Relaxed structures: CdCl2 on CdI2

In the stack, the two sheets are strained by up to about 3% to share a cell.

The stack (Cd16Cl18I14), relaxed in r2SCAN+rVV10:
48
Lattice="11.3684 0 0 -5.6842 9.8453 0 0 0 23.972" pbc="T T F"
I 4.873 0.938 7.016
I 0.812 2.344 7.016
I 8.119 3.751 7.015
I 4.06 5.156 7.015
I 0 6.563 7.017
I -4.061 7.969 7.016
I 3.248 9.376 7.016
Cd 0 0 8.728
Cd 7.307 1.406 8.727
Cd 3.248 2.814 8.727
Cd -0.813 4.218 8.727
Cd 6.497 5.625 8.727
Cd 2.437 7.032 8.728
Cd -1.625 8.439 8.728
I 2.438 0.461 10.429
I 9.744 1.883 10.424
I 5.686 3.282 10.445
I 1.63 4.689 10.438
I -2.436 6.095 10.443
I 4.865 7.499 10.435
I 0.809 8.909 10.444
Cl 5.995 1.262 14.041
Cl 0.303 4.544 14.049
Cl 4.098 4.547 14.041
Cl 7.887 4.542 14.042
Cl -1.584 7.83 14.041
Cl 2.208 7.823 14.042
Cl 2.203 1.271 14.06
Cl 9.784 1.256 14.065
Cl 6.002 7.829 14.053
Cd 0.31 0.17 15.522
Cd 4.1 0.17 15.52
Cd 7.889 0.17 15.52
Cd -1.585 3.453 15.521
Cd 2.205 3.452 15.52
Cd 5.994 3.452 15.518
Cd -3.479 6.734 15.519
Cd 0.31 6.734 15.519
Cd 4.099 6.734 15.519
Cl 0.31 2.359 16.994
Cl 4.1 2.359 16.993
Cl 7.889 2.359 16.993
Cl -1.585 5.641 16.992
Cl 2.204 5.64 16.992
Cl 5.994 5.64 16.992
Cl -3.479 8.922 16.993
Cl 0.31 8.922 16.992
Cl 4.099 8.921 16.993
